Relaxed crystal structures

Sr3VSb3 (I-4m2), relaxed in r2SCAN:
{"group": "I-4m2", "cell": {"a": 4.711, "c": 22.289}, "sites": [["Sr", "2a", 0, 0, 0], ["Sr", "4e", 0, 0, 0.356], ["V", "2c", 0, 0.5, 0.25], ["Sb", "2b", 0, 0, 0.5], ["Sb", "4e", 0, 0, 0.1889]]}

Sr3VSb3 (Cmce), relaxed in r2SCAN:
{"group": "Cmce", "cell": {"a": 20.339, "b": 6.994, "c": 13.66}, "sites": [["Sr", "16g", 0.175, 0.3058, 0.1328], ["Sr", "8f", 0, 0.1842, 0.3478], ["V", "8d", 0.0809, 0, 0], ["Sb", "16g", 0.3403, 0.2977, 0.1187], ["Sb", "8f", 0, 0.2234, 0.105]]}

Sr3VSb3 (Pnma), relaxed in r2SCAN:
{"group": "Pnma", "cell": {"a": 13.34, "b": 4.803, "c": 14.8}, "sites": [["Sr", "4c", 0.277, 0.25, 0.2782], ["Sr", "4c", 0.5699, 0.25, 0.3958], ["Sr", "4c", 0.3547, 0.25, 0.9884], ["V", "4c", 0.5548, 0.25, 0.7973], ["Sb", "4c", 0.6036, 0.25, 0.6181], ["Sb", "4c", 0.7398, 0.25, 0.88], ["Sb", "4c", 0.0315, 0.25, 0.3424]]}

Sr3VSb3 (P21/c), relaxed in r2SCAN:
{"group": "P2_1/n", "cell": {"a": 11.835, "b": 14.735, "c": 11.874, "beta": 109.61}, "sites": [["Sr", "4e", 0.0153, 0.7476, 0.1592], ["Sr", "4e", 0.456, 0.933, 0.3218], ["Sr", "4e", 0.4069, 0.5584, 0.3393], ["Sr", "4e", 0.3119, 0.7159, 0.9064], ["Sr", "4e", 0.35, 0.1048, 0.9608], ["Sr", "4e", 0.1732, 0.9239, 0.5188], ["V", "4e", 0.1853, 0.9127, 0.8144], ["V", "4e", 0.311, 0.7433, 0.1827], ["Sb", "4e", 0.286, 0.7563, 0.3976], ["Sb", "4e", 0.1888, 0.5933, 0.075], ["Sb", "4e", 0.0778, 0.068, 0.7272], ["Sb", "4e", 0.4024, 0.9139, 0.7963], ["Sb", "4e", 0.2117, 0.8931, 0.0481], ["Sb", "4e", 0.5425, 0.729, 0.1891]]}

Sr3GaSb3 (P21/c), no spin, relaxed in r2SCAN:
{"group": "P2_1/n", "cell": {"a": 11.804, "b": 14.581, "c": 11.818, "beta": 109.97}, "sites": [["Sr", "4e", 0.0221, 0.7504, 0.1587], ["Sr", "4e", 0.4575, 0.9288, 0.3184], ["Sr", "4e", 0.4143, 0.5671, 0.3349], ["Sr", "4e", 0.3122, 0.7173, 0.9092], ["Sr", "4e", 0.343, 0.0953, 0.9618], ["Sr", "4e", 0.1728, 0.9243, 0.5238], ["Ga", "4e", 0.1833, 0.9091, 0.8114], ["Ga", "4e", 0.3073, 0.7452, 0.1782], ["Sb", "4e", 0.2897, 0.7584, 0.3987], ["Sb", "4e", 0.1888, 0.5909, 0.0738], ["Sb", "4e", 0.0772, 0.0671, 0.7255], ["Sb", "4e", 0.4041, 0.9067, 0.7958], ["Sb", "4e", 0.2056, 0.9005, 0.0504], ["Sb", "4e", 0.5459, 0.7373, 0.1803]]}

Sr3GaSb3 (Cmce), no spin, relaxed in r2SCAN:
{"group": "Cmce", "cell": {"a": 20.572, "b": 6.9, "c": 13.554}, "sites": [["Sr", "16g", 0.1752, 0.2977, 0.1281], ["Sr", "8f", 0, 0.1949, 0.3572], ["Ga", "8d", 0.0878, 0, 0], ["Sb", "16g", 0.339, 0.2849, 0.1232], ["Sb", "8f", 0, 0.2077, 0.1084]]}

Sr3VSb3 (C2/m), relaxed in r2SCAN:
{"group": "C2/m", "cell": {"a": 15.513, "b": 6.64, "c": 10.147, "beta": 107.51}, "sites": [["V", "4g", 0, 0.2525, 0], ["Sb", "4i", 0.1431, 0, 0.0742], ["Sb", "4i", -0.005, 0.5, 0.2065], ["Sb", "4i", 0.1673, 0, 0.581], ["Sr", "4i", 0.0025, 0, 0.2956], ["Sr", "4i", 0.2024, 0.5, 0.108], ["Sr", "4i", 0.1771, 0.5, 0.5791]]}

Sr3ZnSb3 (P-1), no spin, relaxed in r2SCAN:
{"group": "P-1", "cell": {"a": 7.942, "b": 6.731, "c": 9.689, "alpha": 83.84, "beta": 102.88, "gamma": 71.3}, "sites": [["Zn", "2i", -0.0009, 0.257, -0.0018], ["Sb", "2i", 0.2984, 0.8533, 0.0729], ["Sb", "2i", 0.9893, 0.4772, 0.2291], ["Sb", "2i", 0.3736, 0.901, 0.5562], ["Sr", "2i", -0.0072, 0.9704, 0.2783], ["Sr", "2i", 0.3787, 0.311, 0.1021], ["Sr", "2i", 0.339, 0.3896, 0.6041]]}

Sr3VSb3 (Cmme), relaxed in r2SCAN:
{"group": "Cmme", "cell": {"a": 6.692, "b": 21.42, "c": 6.84}, "sites": [["Sr", "4g", 0, 0.25, 0.2353], ["Sr", "8m", 0, 0.1011, 0.7065], ["V", "4a", 0.25, 0, 0], ["Sb", "4g", 0, 0.25, 0.7377], ["Sb", "8m", 0, 0.0703, 0.2159]]}

Sr3VSb3 (Pnma), relaxed in r2SCAN:
{"group": "Pnma", "cell": {"a": 13.719, "b": 20.28, "c": 6.993}, "sites": [["V", "8d", 0.1265, 0.3325, 0.0121], ["Sb", "4c", 0.2365, 0.25, 0.2234], ["Sb", "4c", 0.0154, 0.25, 0.7982], ["Sb", "8d", 0.2402, 0.4098, 0.7988], ["Sb", "8d", 0.0143, 0.411, 0.2257], ["Sr", "4c", 0.4768, 0.25, 0.1703], ["Sr", "4c", 0.7727, 0.25, 0.8135], ["Sr", "8d", 0.2671, 0.425, 0.3114], ["Sr", "8d", 0.9867, 0.4238, 0.7163]]}

Sr3GaSb3 (C2/m), no spin, relaxed in r2SCAN:
{"group": "C2/m", "cell": {"a": 15.324, "b": 6.771, "c": 9.947, "beta": 107.39}, "sites": [["Ga", "4g", 0, 0.2523, 0], ["Sb", "4i", 0.1469, 0, 0.0757], ["Sb", "4i", -0.0104, 0.5, 0.2101], ["Sb", "4i", 0.1659, 0, 0.5813], ["Sr", "4i", 0.0032, 0, 0.2891], ["Sr", "4i", 0.1963, 0.5, 0.1088], ["Sr", "4i", 0.1764, 0.5, 0.5813]]}

Sr3VSb3 (Cmce), relaxed in r2SCAN:
{"group": "Cmce", "cell": {"a": 6.638, "b": 21.61, "c": 13.898}, "sites": [["V", "8e", 0.25, 0.1717, 0.25], ["Sb", "8f", 0, 0.2427, 0.3555], ["Sb", "8f", 0, 0.1039, 0.1404], ["Sb", "8f", 0, 0.4196, 0.1264], ["Sr", "8f", 0, 0.2725, 0.101], ["Sr", "8f", 0, 0.0686, 0.3939], ["Sr", "8f", 0, 0.4155, 0.3634]]}

Sr3VSb3 (Cmce), relaxed in HSE06:
{"group": "Cmce", "cell": {"a": 20.358, "b": 7.007, "c": 13.65}, "sites": [["Sr", "16g", 0.1756, 0.3082, 0.1326], ["Sr", "8f", 0, 0.1833, 0.3466], ["V", "8d", 0.0815, 0, 0], ["Sb", "16g", 0.3404, 0.2978, 0.1193], ["Sb", "8f", 0, 0.2243, 0.1039]]}

Sr3VSb3 (C2/m), relaxed in HSE06:
{"group": "C2/m", "cell": {"a": 15.482, "b": 6.621, "c": 10.169, "beta": 107.49}, "sites": [["V", "4g", 0, 0.2544, 0], ["Sb", "4i", 0.1425, 0, 0.0745], ["Sb", "4i", -0.0054, 0.5, 0.2071], ["Sb", "4i", 0.167, 0, 0.5809], ["Sr", "4i", 0.0026, 0, 0.295], ["Sr", "4i", 0.2029, 0.5, 0.1091], ["Sr", "4i", 0.1771, 0.5, 0.5779]]}

Sr3VSb3 (P-1), relaxed in r2SCAN:
{"group": "P-1", "cell": {"a": 4.74, "b": 9.147, "c": 32.049, "alpha": 91.68, "beta": 93.63, "gamma": 90.17}, "sites": [["Sr", "2i", 0.119, 0.3535, 0.1323], ["Sr", "2i", 0.1205, 0.8523, 0.1697], ["Sr", "2i", 0.1616, 0.5888, 0.2545], ["Sr", "2i", 0.1947, 0.2361, 0.3441], ["Sr", "2i", 0.2768, 0.5116, 0.5734], ["Sr", "2i", 0.3094, 0.337, 0.9289], ["Sr", "2i", 0.301, 0.8369, 0.9673], ["Sr", "2i", 0.3096, 0.1726, 0.6615], ["Sr", "2i", 0.3568, 0.8192, 0.7621], ["V", "2i", 0.2399, 0.0468, 0.4481], ["V", "2i", 0.2476, 0.8791, 0.5054], ["V", "2i", 0.2659, 0.1232, 0.5419], ["Sb", "2i", 0.1607, 0.9614, 0.2732], ["Sb", "2i", 0.1677, 0.4289, 0.0321], ["Sb", "2i", 0.2186, 0.7597, 0.4214], ["Sb", "2i", 0.2309, 0.9322, 0.0686], ["Sb", "2i", 0.245, 0.3216, 0.4822], ["Sb", "2i", 0.277, 0.8888, 0.593], ["Sb", "2i", 0.3155, 0.5395, 0.6838], ["Sb", "2i", 0.3607, 0.4338, 0.824], ["Sb", "2i", 0.422, 0.9149, 0.8658]]}
